Relaxed point defects in BiSiS3 (R-3)

Each is one defect in a periodic cell, named by the atoms that it adds and removes. Nearby atoms may have rearranged, and its site needn't be the most stable one. Unless it was free, the lattice is the bulk crystal's, which may come from another functional.

One Bi vacancy (Bi13S42Si14), relaxed in r2SCAN+rVV10:
69
Lattice="3.2625 9.418 -6.5934 -6.525 7.5344 6.5934 6.525 18.8361 6.5934" pbc="T T T"
Si 3.261 9.419 -5.428
S 2.245 11.197 -4.811
S 1.236 5.662 -1.766
S 1.048 9.566 -1.817
S 1.022 13.052 -1.766
S 4.285 15.144 -1.764
S 1.237 16.929 -1.778
S 4.299 18.711 -1.767
Si -0.003 11.26 -1.176
Si 3.286 16.919 -1.157
Si 6.482 22.6 -1.158
Bi -0.012 3.843 0.043
Bi 0.317 7.716 -0.017
Bi 3.259 12.822 -0.016
Bi 0.069 15.042 0.044
Bi -0.001 18.833 -0.012
Bi 6.525 18.837 -0.013
Bi 3.276 20.789 -0.027
Si 0.037 11.317 1.152
Si 3.239 16.928 1.16
Si 6.512 22.637 1.159
S -1.002 9.536 1.75
S -1.053 13.078 1.75
S -1.013 20.806 1.747
S 2.029 22.62 1.749
S -1.195 5.671 1.776
S 2.296 7.44 1.78
S 2.03 11.245 1.782
S 2.244 15.152 1.777
S -1.216 16.945 1.782
S 5.294 16.94 1.771
S 2.237 18.72 1.76
S 5.495 20.851 1.77
S 5.472 24.387 1.775
S 8.753 26.486 1.782
S -5.51 9.311 4.829
S -2.241 11.381 4.826
S 1.183 13.205 4.83
S -2.284 14.962 4.776
S 4.254 14.95 4.816
S 1.001 17.077 4.827
S -2.03 18.797 4.776
S 4.478 18.829 4.829
S 1.049 20.625 4.826
S 4.293 22.747 4.814
S 1.219 24.507 4.827
S 4.316 26.28 4.829
S 1.003 28.361 4.827
S 4.451 30.155 4.828
Si -3.226 13.205 5.416
Si 6.524 18.836 5.445
Si -0.038 18.861 5.417
Si 3.278 24.527 5.435
Bi -0.316 15.254 6.579
Bi 3.201 16.907 6.633
Bi 3.264 20.723 6.582
Bi -0.067 22.582 6.569
Bi 3.314 28.21 6.567
Bi 3.258 32.024 6.586
Si -3.296 13.211 7.743
Si -0.006 18.797 7.744
Si 3.294 24.481 7.752
S 2.063 18.861 8.34
S -1.031 20.587 8.344
S -1.066 17.107 8.375
S 2.244 22.717 8.352
S 2.257 26.255 8.364
S 2.039 30.142 8.354
S 1.029 24.602 11.424
